Relaxed structures: R-3m BaTiF6(11-20) on I41/amd SrCu2O2(101)

2 cells of BaTiF6(11-20) on 2 of SrCu2O2(101), with [1-102] along [1-1-1]; the film is strained by +3.5% and −3.5% in the plane and +0.5% along its normal. The learned potential PET-MAD placed the film on the substrate, for up to three pairs of terminations. DFT then relaxed up to 6 Å on each side of the interface, with the rest of the substrate held and the rest of the film rigid, and the same atoms of each slab alone.

The interface (10 Ba, 32 Cu, 60 F, 32 O, 16 Sr and 10 Ti atoms), relaxed in r2SCAN+rVV10:
160
Lattice="2.7091 5.6133 0 -8.1273 5.6133 0 0 0 50.4" pbc="T T F"
O -5.404 5.198 6.69
Sr -2.506 5.22 6.763
O -0.014 5.236 6.806
Sr 2.47 5.197 6.794
Cu -2.707 9.008 7.053
O -2.71 3.354 8.214
O -5.415 8.912 8.212
Cu -1.373 2.161 8.514
Cu -5.417 5.291 8.535
Cu -6.743 7.701 8.514
Cu -4.105 7.657 8.459
Cu -1.287 7.694 8.455
Cu -0.017 4.924 8.562
O -0.027 0.99 8.896
O -2.678 6.592 8.906
Sr -2.722 4.644 10.345
O -5.419 4.697 10.325
Sr -5.41 10.261 10.331
O 0 4.635 10.383
Cu -5.411 6.414 10.923
Cu -0.006 6.375 10.929
O -2.732 2.499 11.502
Sr -0.009 2.509 11.483
O -5.394 8.142 11.514
Sr -2.705 8.15 11.487
O 0 0.395 12.687
O -2.709 6.008 12.687
Cu -2.709 2.114 13.287
Cu -6.773 4.92 13.287
Cu -4.064 4.92 13.287
Cu -1.355 4.92 13.287
Cu 1.355 4.92 13.287
Cu -5.418 7.727 13.287
O -5.418 3.832 13.886
O 0 3.832 13.886
Sr 0 1.691 15.066
O -5.418 7.293 15.072
Sr -2.709 7.304 15.066
O 0 7.293 15.072
Cu -2.709 3.421 15.659
Cu -5.418 9.034 15.659
O -2.709 5.163 16.246
O -5.418 10.776 16.246
Sr -5.418 5.151 16.252
Sr 0 5.151 16.252
O 0 3.01 17.432
O -2.709 8.623 17.432
Cu -1.355 1.922 18.032
Cu -2.709 4.729 18.032
Cu -6.773 7.535 18.032
Cu -4.064 7.535 18.032
Cu -1.355 7.535 18.032
Cu -5.418 10.342 18.032
O -5.418 6.447 18.631
O 0 6.447 18.631
O -2.75 4.392 19.823
O -5.369 9.912 19.81
Sr -5.435 4.299 19.866
Sr 0.034 4.386 19.861
Cu 0.035 0.487 20.153
Cu -2.728 6.068 20.563
O 0.023 2.212 20.748
Sr -2.753 2.231 20.935
Sr -5.381 7.791 21.066
O -2.727 7.768 21.241
O 0.089 5.82 22.273
Cu -0.077 1.519 22.416
O -5.495 5.761 22.448
Cu -1.331 4.796 22.737
Cu -3.993 4.796 22.827
Cu 1.444 4.718 22.909
O -2.642 3.58 23.024
Cu -4.04 10.137 22.993
Cu -2.603 7.325 23.082
O -5.449 8.998 23.249
O -0.198 0.824 24.046
Sr -2.411 1.673 24.451
Cu -5.133 3.591 24.641
Sr -6.116 7.151 24.61
O -2.225 7.358 24.928
F -4.799 5.269 25.894
F 0.144 2.99 26.245
F -2.565 3.491 26.214
F -7.181 5.934 26.597
F 0.909 6.834 27.01
F -5.175 7.503 27.134
Ti -1.305 3.019 27.5
Ba -2.109 7.188 27.529
Ti -5.586 5.675 27.586
F -0.85 4.833 27.7
F -3.39 9.489 27.665
Ba 1.932 4.379 27.803
F -3.987 5.51 28.541
F -0.039 2.577 28.801
F -2.686 3.027 28.77
F -6.62 6.032 29.071
F 1.316 5.652 29.965
F -1.406 6.029 30.029
F -2.725 8.4 30
F -5.445 8.767 29.985
F -0.406 3.961 31.179
F -4.476 6.728 31.196
F -2.309 1.978 31.321
Ba -3.411 4.339 31.284
F -6.407 4.748 31.329
Ti -0.045 5.785 31.301
Ti -4.085 8.55 31.301
Ba 0.637 1.548 31.365
F 1.318 5.539 32.58
F -1.394 5.911 32.582
F -2.746 8.346 32.58
F -5.458 8.718 32.582
F -0.035 2.733 33.694
F -2.749 3.102 33.692
F -4.099 5.54 33.694
F -6.813 5.908 33.692
Ti -1.393 2.919 34.983
Ba 1.993 4.323 34.982
F -1.013 4.736 34.984
Ti -5.457 5.726 34.983
F 0.934 6.716 34.982
Ba -2.07 7.13 34.982
F -5.076 7.542 34.984
F -3.129 9.522 34.982
F -0.037 2.733 36.272
F -2.749 3.104 36.274
F -4.1 5.539 36.272
F -6.812 5.911 36.274
F 1.319 5.54 37.386
F -1.395 5.908 37.383
F -2.744 8.347 37.386
F -5.458 8.715 37.383
Ba 0.639 1.516 38.674
F -2.367 1.929 38.675
F -0.42 3.909 38.674
Ba -3.425 4.323 38.674
F -6.431 4.736 38.675
Ti -0.038 5.726 38.675
F -4.484 6.716 38.674
Ti -4.102 8.532 38.675
F 1.305 5.529 39.96
F -1.383 5.92 39.959
F -2.759 8.336 39.96
F -5.447 8.727 39.959
F -0.078 2.747 41.116
F -2.701 3.101 41.115
F -4.142 5.553 41.116
F -6.765 5.908 41.115
Ba 1.999 4.325 42.267
Ba -2.065 7.132 42.267
Ti -1.39 2.921 42.492
F -1.065 4.772 42.501
Ti -5.453 5.728 42.492
F 0.991 6.684 42.498
F -5.129 7.579 42.501
F -3.072 9.49 42.498
F 0.007 2.836 43.674
F -2.788 3.002 43.675
F -4.056 5.642 43.674
F -6.852 5.809 43.675

The strained slab of R-3m BaTiF6(11-20) alone (10 Ba, 60 F and 10 Ti atoms), relaxed in r2SCAN+rVV10:
80
Lattice="2.7091 5.6133 0 -8.1273 5.6133 0 0 0 30.72" pbc="T T F"
F 0.019 2.75 6.73
F -2.792 2.904 6.66
F -4.044 5.561 6.731
F -6.857 5.707 6.661
F -1.085 4.76 7.76
F -5.156 7.567 7.76
Ti -1.41 2.912 7.862
Ti -5.474 5.719 7.863
F 0.977 6.678 7.992
F -3.08 9.484 7.991
Ba 1.98 4.305 8.127
Ba -2.08 7.11 8.127
F -2.749 3.17 9.207
F -6.814 5.972 9.208
F -0.12 2.821 9.277
F -4.184 5.631 9.278
F 1.317 5.455 10.447
F -1.367 5.876 10.392
F -2.747 8.259 10.447
F -5.43 8.684 10.392
Ba 0.629 1.512 11.627
F -2.36 1.905 11.644
Ba -3.436 4.319 11.627
F -6.422 4.711 11.644
F -0.467 3.906 11.745
Ti -0.043 5.707 11.727
F -4.533 6.713 11.745
Ti -4.107 8.514 11.726
F 1.318 5.555 12.99
F -1.394 5.926 12.992
F -2.746 8.361 12.99
F -5.458 8.733 12.992
F -0.036 2.749 14.103
F -2.75 3.117 14.101
F -4.099 5.555 14.103
F -6.814 5.923 14.101
Ti -1.394 2.934 15.392
Ba 1.993 4.338 15.392
F -1.013 4.751 15.393
Ti -5.457 5.741 15.392
F 0.934 6.731 15.392
Ba -2.071 7.145 15.392
F -5.077 7.558 15.393
F -3.13 9.538 15.392
F -0.037 2.748 16.682
F -2.749 3.12 16.683
F -4.101 5.555 16.682
F -6.813 5.926 16.683
F 1.319 5.555 17.795
F -1.395 5.923 17.793
F -2.745 8.362 17.795
F -5.459 8.73 17.793
Ba 0.638 1.532 19.083
F -2.368 1.944 19.085
F -0.421 3.924 19.083
Ba -3.426 4.338 19.083
F -6.431 4.751 19.085
Ti -0.039 5.741 19.084
F -4.484 6.731 19.083
Ti -4.103 8.548 19.084
F 1.304 5.545 20.369
F -1.384 5.936 20.369
F -2.759 8.351 20.369
F -5.448 8.742 20.369
F -0.079 2.762 21.525
F -2.702 3.116 21.524
F -4.143 5.569 21.525
F -6.766 5.923 21.524
Ba 1.998 4.34 22.676
Ba -2.065 7.147 22.676
Ti -1.39 2.936 22.901
F -1.066 4.787 22.911
Ti -5.454 5.743 22.901
F 0.991 6.699 22.908
F -5.129 7.594 22.911
F -3.073 9.505 22.908
F 0.007 2.851 24.083
F -2.788 3.018 24.084
F -4.057 5.658 24.083
F -6.852 5.825 24.084
